Relaxed structures from a DFT study of interstitial H near the interface of amorphous HfO2 on amorphous InGaZn4O7

They can include metastable forms and reference structures, such as a clean host or a free molecule. Learned potentials proposed many of the starting structures, and made any amorphous part.

A periodic cell (Ga11HHf40In11O157Zn44, net moment 1 μB), relaxed in r2SCAN:
264
Lattice="11 0 0 0 11 0 0 0 26.5684" pbc="T T T"
O 4.393 8.601 0.098
O 10.937 7.109 0.547
O 2.952 6.453 0.644
In 1.479 2.516 0.853
O 6.758 8.964 0.919
O 9.708 9.488 0.88
Zn 7.332 7.108 1.122
Zn 0.127 10.796 1.062
O 6.17 5.547 1.304
O 1.887 9.981 1.306
Zn 5.883 1.795 1.448
Zn 2.874 8.365 1.436
O 1.275 4.477 1.471
O 5.171 10.975 1.505
In 7.978 10.505 1.595
O 10.852 1.574 2.018
Zn 4.422 5.998 1.975
Zn 3.319 0.053 2.125
Zn 10.156 7.915 2.188
O 7.788 1.448 2.287
O 2.622 1.846 2.475
Zn 5.529 9.14 2.528
O 5.372 3.259 2.564
O 8.891 4.128 2.663
Zn 6.914 4.362 2.696
Ga 9.287 2.363 2.771
O 8.41 7.255 2.782
O 4.22 7.797 2.851
Zn 1.454 5.175 3.223
O 3.438 5.416 3.602
O 0.102 6.518 3.636
O 7.04 9.959 3.58
Zn 0.972 1.839 3.72
In 3.725 3.212 3.752
O 10.257 9.18 3.901
O 3.985 10.565 3.977
In 9.036 5.708 4.121
Zn 5.779 0.243 4.382
O 1.702 3.527 4.431
O 9.947 1.878 4.507
O 2.183 8.358 4.546
Zn 8.205 8.699 4.47
O 7.083 4.879 4.615
Ga 3.602 7.036 4.606
Zn 10.135 10.942 4.721
Ga 0.398 7.96 4.763
O 5.027 2.058 5.028
O 1.27 0.297 5.085
Ga 2.74 10.03 5.159
Zn 6.371 3.36 5.48
O 8.275 7.196 5.67
O 5.057 7.39 5.678
Zn 1.051 4.69 5.918
O 10.054 4.962 5.858
Zn 9.565 3.068 6.104
Zn 6.524 6.144 6.089
O 8.89 10.376 6.101
O 2.394 6.1 6.244
O 6.005 10.844 6.381
Ga 1.185 1.348 6.64
O 0.099 7.937 6.574
O 7.773 2.413 6.732
Zn 5.37 8.98 6.726
Zn 4.68 1.311 6.773
Ga 7.689 0.496 6.933
O 0.461 2.994 6.927
O 5.359 4.508 6.879
O 3.293 9.485 6.875
In 9.474 6.569 7.324
O 2.855 1.127 7.4
Zn 10.2 9.562 7.363
Zn 3.708 5.29 7.47
Zn 1.998 7.669 7.539
O 0.102 0.296 7.709
O 7.649 5.517 7.968
O 6.356 8.339 8.334
In 6.612 3.64 8.404
O 5.234 2.022 8.512
Ga 2.675 10.46 8.462
Zn 0.639 3.881 8.717
O 10.705 5.58 8.741
O 7.705 0.265 8.754
O 3.492 6.899 8.836
O 9.416 8.395 8.763
O 1.478 9.086 8.85
O 2.604 4.146 8.88
Zn 3.322 2.36 9.201
Ga 0.246 0.927 9.441
Zn 4.641 8.359 9.415
Zn 5.769 0.537 9.609
In 6.738 6.453 9.588
O 4.212 10.255 9.593
O 2.049 0.778 9.837
O 10.66 2.593 9.819
In 7.713 9.34 9.794
O 5.345 4.9 10.05
In 10.955 8.94 10.305
Zn 8.292 1.362 10.425
O 7.373 3.113 10.424
In 3.287 5.514 10.435
O 10.118 10.889 10.411
Ga 10.285 5.916 10.471
O 6.053 8.002 10.844
O 8.431 6.126 10.886
O 6.917 0.014 11.119
O 4.06 2.108 11.054
O 0.53 7.114 11.113
Zn 5.563 3.363 11.342
O 8.932 8.875 11.517
In 3.352 10.989 11.518
Zn 8.411 4.269 11.632
O 10.409 4.545 11.731
Zn 10.76 2.619 11.772
O 1.614 9.794 11.945
O 2.276 4.606 12.078
O 3.725 6.866 12.142
Zn 2.075 7.944 12.18
Zn 9.402 10.624 12.25
O 9.081 1.589 12.351
Zn 2.713 2.681 12.373
Zn 8.303 7.375 12.537
Ga 5.185 7.946 12.538
O 4.723 9.734 12.609
Zn 6.399 10.767 12.949
O 1.01 1.812 12.98
Zn 0.571 5.438 13.059
O 5.153 3.966 13.195
O 6.545 7.046 13.435
O 3.734 0.942 13.473
O 8.168 4.105 13.569
Zn 3.478 5.149 13.601
Zn 1.087 10.853 13.67
O 1.409 7.103 13.798
Ga 8.315 2.291 13.917
O 9.545 6.651 13.877
O 10.23 9.938 13.891
O 6.591 1.557 14.014
Zn 6.468 5.103 13.964
Zn 10.766 8.073 14.333
O 7.179 9.611 14.326
O 2.915 3.224 14.383
O 10.906 4.245 14.628
Zn 4.075 10.265 14.598
Hf 4.751 2.279 14.685
O 4.524 8.234 14.786
O 2.186 9.726 14.896
Hf 1.111 2.679 14.986
O 9.323 1.496 15.262
Hf 9.255 5.24 15.324
Hf 8.84 10.27 15.348
O 3.114 5.76 15.45
Hf 2.597 7.721 15.436
H 6.945 0.883 15.503
O 0.978 0.84 15.611
O 7.244 5.893 15.614
Hf 6.509 7.863 15.553
O 4.714 0.717 16.061
O 5.066 3.774 16.072
O 8.496 8.334 16.108
O 8.176 3.729 16.228
O 0.645 7.975 16.171
O 7.349 0.553 16.355
O 10.224 10.003 16.709
O 1.818 3.309 16.808
Hf 1.316 10.274 16.883
O 5.38 6.589 17.033
Hf 3.366 4.641 17.138
O 9.802 5.996 17.097
O 5.89 9.123 17.058
O 2.901 8.792 17.205
Hf 8.742 2.091 17.314
Hf 6.591 4.742 17.382
Hf 10.13 7.979 17.509
Hf 5.748 0.086 17.707
O 1.975 0.689 18.1
O 10.214 3.49 18.075
Hf 4.456 7.923 18.21
O 10.215 1.022 18.293
O 2.96 6.25 18.326
O 7.245 2.945 18.365
Hf 0.92 2.292 18.514
O 4.878 4.301 18.519
O 7.686 5.857 18.739
O 0.366 9.352 18.684
O 7.588 0.403 18.779
O 8.747 8.677 18.903
O 4.681 9.898 18.999
O 5.098 1.502 19.218
O 2.307 3.82 19.207
Hf 9.564 5.127 19.187
O 0.206 6.759 19.233
Hf 9.383 10.597 19.554
O 5.617 7.435 19.842
Hf 4.176 3.265 20.103
Hf 1.805 5.676 20.091
Hf 7.204 2.031 20.315
Hf 7.657 7.688 20.283
O 8.637 3.667 20.405
Hf 1.101 8.835 20.437
O 0.634 2.012 20.518
O 2.731 7.572 20.632
O 2.397 10.356 20.626
Hf 4.358 10.995 20.603
O 10.94 4.667 20.738
O 8.972 1.143 20.788
O 8.972 6.409 20.942
O 5.89 3.432 21.113
O 10.869 10.38 21.061
O 3.351 1.698 21.213
O 3.539 4.984 21.204
O 8.349 9.531 21.254
O 6.214 0.495 21.37
Hf 10.006 2.752 21.57
Hf 4.691 7.387 21.69
Hf 1.578 0.775 21.888
O 4.714 9.46 21.913
O 10.958 7.979 22.042
O 6.715 7.988 22.152
O 1.389 5.921 22.315
Hf 10.192 5.902 22.491
O 5.743 5.888 22.625
O 7.837 2.535 22.651
Hf 6.628 10.033 22.702
O 1.696 3.182 22.92
Hf 9.919 9.869 22.874
O 10.812 1.159 22.952
Hf 6.532 4.074 22.987
O 1.567 9.718 23.031
Hf 2.901 4.626 23.144
O 10.283 3.947 23.204
O 8.264 5.487 23.449
O 3.566 7.306 23.371
Hf 1.534 7.693 23.469
O 8.301 10.896 23.54
O 4.603 3.482 23.622
O 2.355 0.964 23.819
O 8.847 8.267 23.768
Hf 7.107 7.085 24.103
O 5.732 0.608 24.199
Hf 0.51 2.455 24.515
O 10.939 6.725 24.467
O 6.091 8.905 24.491
Hf 7.741 1.496 24.654
O 2.428 5.67 24.833
O 10.752 9.701 24.782
Hf 4.064 1.876 24.855
Zn 9.125 4.141 24.909
O 7.173 3.57 24.97
O 9.527 2.098 25.116
Hf 1.837 10.413 25.071
O 5.596 6.1 25.234
O 2.119 8.382 25.293
Hf 3.9 7.132 25.472
O 2.39 2.926 25.569
O 10.971 4.112 25.732
Hf 9.839 8.105 25.659
O 3.682 0.024 25.762
O 8.172 7.016 25.911
O 0.803 0.901 26.056
Hf 5.568 10.171 26.064
O 7.301 0.358 26.295
Zn 5.907 4.392 26.279
O 5.112 2.59 26.373
Hf 1.084 5.642 26.41

A periodic cell (Ga11HHf40In11O157Zn44, net moment 1 μB), relaxed in r2SCAN:
264
Lattice="11 0 0 0 11 0 0 0 26.5684" pbc="T T T"
O 4.398 8.61 0.086
O 10.945 7.118 0.548
O 2.965 6.454 0.628
In 1.48 2.531 0.86
O 6.76 8.975 0.917
O 9.708 9.498 0.88
Zn 7.335 7.12 1.124
Zn 0.122 10.81 1.063
O 6.173 5.561 1.309
O 1.893 9.994 1.26
Zn 2.878 8.373 1.416
Zn 5.89 1.803 1.45
O 1.279 4.493 1.468
O 5.176 10.983 1.512
In 7.977 10.513 1.599
O 10.851 1.583 2.02
Zn 4.419 6.003 1.97
Zn 3.32 0.059 2.113
Zn 10.156 7.918 2.188
O 7.787 1.453 2.3
O 2.622 1.85 2.475
Zn 5.529 9.144 2.526
O 5.372 3.268 2.564
O 8.891 4.135 2.663
Zn 6.914 4.371 2.698
Ga 9.287 2.37 2.776
O 8.411 7.262 2.784
O 4.213 7.805 2.84
Zn 1.453 5.181 3.223
O 3.438 5.421 3.597
O 0.098 6.519 3.636
O 7.038 9.96 3.581
Zn 0.973 1.843 3.721
In 3.726 3.217 3.752
O 10.26 9.183 3.897
O 3.979 10.566 3.967
In 9.034 5.713 4.123
Zn 5.773 0.245 4.376
O 1.702 3.532 4.427
O 9.947 1.88 4.509
O 2.181 8.359 4.54
Zn 8.203 8.704 4.475
O 7.083 4.879 4.617
Ga 3.603 7.042 4.597
Zn 10.136 10.945 4.718
Ga 0.397 7.96 4.762
O 5.024 2.058 5.026
O 1.27 0.299 5.079
Ga 2.739 10.03 5.153
Zn 6.371 3.358 5.48
O 8.271 7.197 5.671
O 5.056 7.39 5.67
Zn 1.047 4.69 5.914
O 10.051 4.962 5.859
Zn 9.561 3.068 6.106
Zn 6.52 6.142 6.091
O 8.885 10.373 6.092
O 2.391 6.096 6.242
O 6 10.842 6.374
Ga 1.186 1.347 6.636
O 0.098 7.932 6.57
O 7.769 2.411 6.729
Zn 5.367 8.978 6.723
Zn 4.678 1.31 6.772
Ga 7.684 0.494 6.923
O 0.46 2.992 6.92
O 5.356 4.502 6.878
O 3.29 9.482 6.868
In 9.469 6.564 7.325
O 2.854 1.123 7.399
Zn 10.194 9.557 7.353
Zn 3.705 5.282 7.465
Zn 1.999 7.66 7.532
O 0.105 0.286 7.697
O 7.643 5.511 7.97
O 6.35 8.331 8.331
In 6.605 3.633 8.41
O 5.231 2.013 8.515
Ga 2.67 10.452 8.456
O 7.701 0.261 8.742
Zn 0.639 3.881 8.708
O 9.411 8.381 8.746
O 10.685 5.567 8.75
O 3.493 6.885 8.831
O 1.482 9.07 8.847
O 2.603 4.135 8.876
Zn 3.316 2.348 9.206
Ga 0.239 0.913 9.433
Zn 4.634 8.349 9.411
Zn 5.755 0.525 9.614
In 6.728 6.439 9.592
O 4.202 10.242 9.591
O 2.041 0.763 9.833
O 10.671 2.587 9.808
In 7.71 9.333 9.776
O 5.341 4.879 10.047
In 10.953 8.915 10.29
Zn 8.277 1.339 10.411
O 7.372 3.1 10.435
In 3.287 5.498 10.43
O 10.113 10.861 10.382
Ga 10.261 5.9 10.48
O 6.043 7.986 10.844
O 8.408 6.103 10.906
O 4.055 2.084 11.056
O 0.52 7.09 11.115
O 6.91 10.979 11.105
Zn 5.563 3.331 11.348
O 8.934 8.854 11.488
In 3.328 10.97 11.517
Zn 8.394 4.249 11.664
Zn 10.781 2.621 11.751
O 10.387 4.538 11.751
O 1.587 9.785 11.951
O 2.269 4.58 12.072
O 3.702 6.855 12.127
Zn 2.062 7.942 12.187
Zn 9.424 10.591 12.234
O 9.109 1.565 12.293
Zn 2.725 2.656 12.396
Zn 8.26 7.398 12.521
Ga 5.16 7.936 12.528
O 4.7 9.718 12.606
Zn 6.375 10.762 12.948
O 1.001 1.816 12.983
Zn 0.613 5.429 13.031
O 5.122 3.979 13.173
O 6.52 7.03 13.426
O 3.695 0.912 13.477
O 8.157 4.059 13.624
Zn 3.477 5.13 13.589
Zn 1.048 10.85 13.69
O 6.545 1.605 13.827
Ga 8.311 2.187 13.843
O 1.39 7.102 13.802
Zn 6.427 5.107 13.938
O 9.515 6.708 13.88
O 10.193 9.967 13.898
Zn 10.769 8.13 14.333
O 7.156 9.565 14.292
O 2.924 3.198 14.409
O 10.913 4.279 14.622
Zn 4.04 10.232 14.599
Hf 4.772 2.226 14.672
O 4.487 8.211 14.789
O 2.14 9.695 14.914
Hf 1.093 2.676 14.978
Hf 9.262 5.295 15.243
O 9.308 1.53 15.257
O 3.133 5.74 15.43
Hf 8.738 10.282 15.39
Hf 2.562 7.69 15.466
Hf 6.487 7.843 15.537
O 0.968 0.844 15.617
H 7.402 3.432 15.602
O 7.218 5.849 15.609
O 4.715 0.689 16.041
O 5.137 3.731 16.071
O 8.44 8.315 16.133
O 8.096 3.68 16.228
O 0.616 7.887 16.185
O 7.473 0.451 16.487
O 10.231 9.949 16.665
O 1.797 3.312 16.799
Hf 1.286 10.267 16.889
O 5.853 9.122 17.022
Hf 3.367 4.611 17.103
O 9.714 5.958 17.064
O 5.392 6.604 17.06
O 2.873 8.795 17.224
Hf 8.688 1.926 17.387
Hf 6.558 4.832 17.494
Hf 10.089 7.962 17.502
Hf 5.81 0.096 17.641
O 1.958 0.685 18.093
O 10.185 3.457 18.068
Hf 4.452 7.968 18.214
O 10.22 0.969 18.309
O 2.935 6.23 18.259
O 7.303 3.02 18.421
Hf 0.916 2.294 18.498
O 4.871 4.339 18.522
O 0.341 9.322 18.704
O 7.694 5.913 18.798
O 7.619 0.503 18.894
O 8.719 8.708 18.91
O 4.741 9.913 18.989
O 5.101 1.528 19.195
O 2.328 3.804 19.179
Hf 9.586 5.102 19.184
O 0.167 6.688 19.161
Hf 9.383 10.594 19.626
O 5.621 7.44 19.836
Hf 1.817 5.676 20.036
Hf 4.185 3.251 20.1
Hf 7.667 7.682 20.288
Hf 7.247 2.078 20.39
Hf 1.137 8.872 20.444
O 0.688 2.004 20.508
O 8.673 3.704 20.484
Hf 4.397 0.021 20.577
O 2.753 7.578 20.561
O 2.429 10.377 20.617
O 10.988 4.653 20.712
O 9.027 1.178 20.851
O 9.009 6.432 20.95
O 5.885 3.478 21.115
O 10.903 10.405 21.085
O 3.386 1.707 21.238
O 3.516 4.979 21.186
O 8.374 9.553 21.281
O 6.226 0.518 21.384
Hf 10.101 2.773 21.565
Hf 4.697 7.417 21.68
Hf 1.617 0.779 21.912
O 4.729 9.481 21.899
O 10.982 8.012 22.042
O 6.726 8.009 22.148
O 1.388 5.949 22.303
Hf 10.202 5.92 22.497
O 5.734 5.918 22.614
O 7.759 2.528 22.674
Hf 6.63 10.053 22.713
O 1.678 3.183 22.907
Hf 9.925 9.898 22.887
O 10.838 1.173 22.963
Hf 6.515 4.104 23.006
O 1.618 9.737 23.043
Hf 2.882 4.637 23.119
O 10.284 3.97 23.205
O 3.564 7.34 23.358
O 8.259 5.505 23.451
Hf 1.535 7.712 23.48
O 4.59 3.508 23.631
O 8.305 10.912 23.56
O 2.364 0.985 23.847
O 8.857 8.285 23.774
Hf 7.116 7.106 24.101
O 5.729 0.615 24.211
Hf 0.512 2.463 24.529
O 10.935 6.734 24.467
O 6.093 8.919 24.49
Hf 7.733 1.523 24.656
O 2.426 5.69 24.811
O 10.774 9.707 24.782
Hf 4.067 1.899 24.865
Zn 9.127 4.161 24.912
O 7.18 3.598 24.988
O 9.528 2.113 25.108
Hf 1.855 10.423 25.1
O 5.605 6.109 25.225
O 2.118 8.386 25.308
Hf 3.909 7.141 25.457
O 2.391 2.95 25.577
O 10.97 4.127 25.734
Hf 9.844 8.118 25.664
O 3.691 0.049 25.784
O 8.177 7.032 25.913
O 0.802 0.917 26.061
Hf 5.574 10.187 26.066
O 7.299 0.379 26.305
Zn 5.914 4.409 26.29
O 5.119 2.608 26.38
Hf 1.092 5.654 26.403

A periodic cell (Ga11HHf40In11O157Zn44, net moment 1 μB), relaxed in r2SCAN:
264
Lattice="11 0 0 0 11 0 0 0 26.5684" pbc="T T T"
O 4.382 8.601 0.104
O 2.954 6.451 0.631
O 10.942 7.114 0.556
In 1.47 2.527 0.847
O 6.762 8.957 0.911
O 9.707 9.496 0.882
Zn 7.343 7.104 1.109
Zn 0.135 10.793 1.054
O 6.172 5.553 1.333
Zn 5.906 1.778 1.422
Zn 2.852 8.359 1.407
O 1.862 9.968 1.409
O 1.285 4.487 1.469
O 5.164 10.965 1.533
In 7.973 10.5 1.594
O 10.853 1.576 2.026
Zn 4.411 6.01 1.96
Zn 3.315 0.05 2.139
Zn 10.158 7.92 2.182
O 7.793 1.428 2.333
O 2.619 1.852 2.47
Zn 5.526 9.13 2.501
O 5.388 3.231 2.569
O 8.889 4.116 2.686
Zn 6.912 4.355 2.707
Ga 9.292 2.352 2.786
O 8.418 7.248 2.788
O 4.212 7.801 2.853
Zn 1.462 5.17 3.221
O 3.446 5.415 3.607
O 7.034 9.937 3.583
Zn 0.981 1.832 3.718
In 3.732 3.207 3.736
O 0.105 6.499 3.657
O 10.254 9.167 3.914
O 3.972 10.579 4.003
In 9.035 5.702 4.129
Zn 5.777 0.228 4.373
O 1.714 3.519 4.44
O 9.957 1.869 4.522
Zn 8.2 8.678 4.46
O 7.081 4.871 4.631
Ga 3.617 7.047 4.588
O 2.182 8.346 4.574
Zn 10.134 10.931 4.73
Ga 0.395 7.946 4.772
O 5.023 2.055 5.032
O 1.263 0.29 5.094
Ga 2.732 10.024 5.171
Zn 6.364 3.352 5.487
O 8.267 7.187 5.68
O 5.048 7.381 5.695
Zn 1.041 4.68 5.921
O 10.041 4.951 5.87
Zn 9.557 3.058 6.112
Zn 6.518 6.135 6.103
O 8.89 10.38 6.113
O 2.371 6.081 6.271
O 6.004 10.836 6.377
Ga 1.177 1.341 6.647
O 0.083 7.924 6.578
O 7.765 2.409 6.739
Zn 5.364 8.975 6.745
Zn 4.67 1.291 6.767
Ga 7.683 0.49 6.943
O 0.456 2.987 6.93
O 5.35 4.498 6.885
O 3.293 9.483 6.883
In 9.461 6.563 7.338
O 2.849 1.12 7.4
Zn 10.197 9.555 7.38
Zn 3.702 5.285 7.478
Zn 1.982 7.646 7.552
O 0.095 0.292 7.713
O 7.628 5.514 7.987
O 6.346 8.329 8.346
In 6.582 3.641 8.428
O 5.233 2.004 8.502
Ga 2.66 10.446 8.466
Zn 0.641 3.872 8.726
O 10.683 5.556 8.744
O 7.697 0.256 8.757
O 3.487 6.885 8.843
O 9.402 8.376 8.758
O 1.452 9.076 8.836
O 2.605 4.13 8.879
Zn 3.319 2.344 9.207
Zn 4.634 8.34 9.447
Ga 0.234 0.913 9.453
Zn 5.751 0.528 9.621
In 6.74 6.441 9.628
O 4.198 10.238 9.587
O 2.04 0.762 9.832
O 10.668 2.586 9.819
In 7.706 9.326 9.805
O 5.344 4.875 10.034
In 10.951 8.926 10.328
O 7.369 3.103 10.42
In 3.283 5.497 10.445
O 10.101 10.867 10.401
Zn 8.262 1.337 10.458
Ga 10.277 5.891 10.481
O 8.427 6.097 10.905
O 6.04 7.98 10.858
O 4.074 2.08 11.04
O 0.528 7.091 11.095
O 6.9 10.966 11.103
Zn 5.571 3.34 11.369
O 8.935 8.841 11.503
In 3.334 10.96 11.52
Zn 8.403 4.245 11.678
O 10.404 4.531 11.745
Zn 10.735 2.606 11.78
O 1.597 9.765 11.919
O 2.271 4.58 12.057
O 3.712 6.862 12.1
Zn 2.062 7.925 12.199
O 9.066 1.572 12.342
Zn 9.398 10.601 12.26
Zn 2.712 2.66 12.36
Zn 8.334 7.365 12.584
Ga 5.166 7.919 12.584
O 4.72 9.715 12.588
O 1.005 1.791 12.947
Zn 6.392 10.748 12.959
Zn 0.49 5.461 13.114
O 5.139 3.981 13.178
O 3.69 0.898 13.45
O 6.558 7.002 13.416
O 8.168 4.069 13.597
Zn 3.46 5.104 13.592
Zn 1.05 10.821 13.689
O 6.534 1.578 13.81
O 1.4 7.09 13.803
Ga 8.272 2.243 13.942
O 9.572 6.619 13.925
O 10.227 9.928 13.861
Zn 6.483 5.067 13.973
O 7.222 9.548 14.264
O 2.933 3.18 14.362
Zn 10.76 8.089 14.415
Hf 4.773 2.191 14.64
Zn 4.04 10.195 14.581
O 10.899 4.242 14.659
O 4.516 8.179 14.723
Hf 1.11 2.661 14.946
O 2.143 9.649 14.894
O 9.329 1.515 15.264
Hf 9.27 5.222 15.425
O 3.133 5.713 15.428
Hf 8.801 10.271 15.388
Hf 2.567 7.661 15.47
Hf 6.536 7.858 15.516
O 1.025 0.831 15.581
O 7.261 5.886 15.611
O 4.695 0.622 15.981
O 5.085 3.735 16.045
O 8.488 8.309 16.144
O 0.66 7.744 16.23
O 8.145 3.719 16.284
O 7.546 0.373 16.519
O 10.353 9.873 16.55
O 1.791 3.327 16.764
H 5.996 2.374 16.935
Hf 1.356 10.3 16.903
O 5.388 6.604 17.003
O 5.879 9.132 16.978
Hf 3.354 4.628 17.141
O 9.758 5.972 17.226
O 2.904 8.814 17.212
Hf 8.669 2.014 17.359
Hf 6.583 4.821 17.386
Hf 5.839 0.152 17.602
Hf 10.15 7.985 17.553
O 2.041 0.738 18.06
O 10.242 0.975 18.189
O 10.207 3.431 18.168
Hf 4.509 7.994 18.168
O 2.974 6.262 18.268
Hf 0.954 2.321 18.462
O 4.906 4.3 18.484
O 7.598 3.34 18.659
O 0.319 9.51 18.686
O 7.576 6.018 18.757
O 7.65 0.687 18.894
O 8.735 8.809 18.891
O 4.802 9.948 18.942
O 2.354 3.836 19.134
O 5.137 1.562 19.193
Hf 9.204 4.855 19.261
O 0.44 7.069 19.346
Hf 9.456 10.674 19.585
O 5.607 7.501 19.834
Hf 1.83 5.727 20.029
Hf 4.203 3.257 20.082
Hf 7.66 7.745 20.234
Hf 1.099 8.795 20.391
Hf 4.41 0.012 20.541
O 0.788 1.972 20.464
Hf 7.274 2.091 20.511
O 10.939 4.701 20.611
O 2.784 7.578 20.649
O 2.459 10.338 20.569
O 9.123 1.273 20.841
O 9.007 6.458 20.838
O 8.627 3.762 20.877
O 5.88 3.524 21.116
O 10.915 10.384 21.078
O 3.415 1.69 21.231
O 3.508 4.969 21.19
O 8.381 9.608 21.278
O 6.245 0.489 21.361
Hf 10.289 2.788 21.568
Hf 4.687 7.446 21.685
Hf 1.667 0.706 21.877
O 4.734 9.5 21.908
O 6.75 8.017 22.127
O 10.943 8.011 22.078
O 1.355 5.932 22.294
Hf 10.17 5.918 22.418
O 5.71 5.944 22.646
Hf 6.637 10.047 22.713
O 7.529 2.393 22.75
O 10.876 1.175 22.932
O 1.641 3.187 22.866
Hf 9.903 9.895 22.862
Hf 6.505 4.119 23.012
O 1.646 9.728 23.03
Hf 2.868 4.631 23.103
O 10.297 3.979 23.215
O 8.257 5.518 23.398
O 3.551 7.341 23.369
Hf 1.517 7.697 23.471
O 4.578 3.514 23.643
O 8.298 10.898 23.6
O 2.387 0.985 23.821
O 8.836 8.289 23.779
Hf 7.108 7.103 24.087
O 5.7 0.574 24.243
Hf 0.513 2.455 24.52
O 10.93 6.719 24.48
O 6.063 8.895 24.491
Hf 7.707 1.527 24.668
O 2.422 5.683 24.809
O 10.778 9.695 24.76
Hf 4.069 1.885 24.86
Zn 9.142 4.171 24.906
O 7.215 3.638 25.005
Hf 1.848 10.416 25.047
O 9.527 2.099 25.07
O 5.603 6.111 25.249
O 2.11 8.39 25.308
Hf 3.905 7.14 25.447
O 2.386 2.938 25.564
Hf 9.846 8.104 25.643
O 3.659 0.044 25.811
O 10.97 4.103 25.756
O 8.183 7.007 25.905
O 0.807 0.897 26.057
Hf 5.55 10.176 26.06
O 7.252 0.395 26.343
Zn 5.922 4.416 26.291
O 5.137 2.607 26.368
Hf 1.083 5.652 26.392
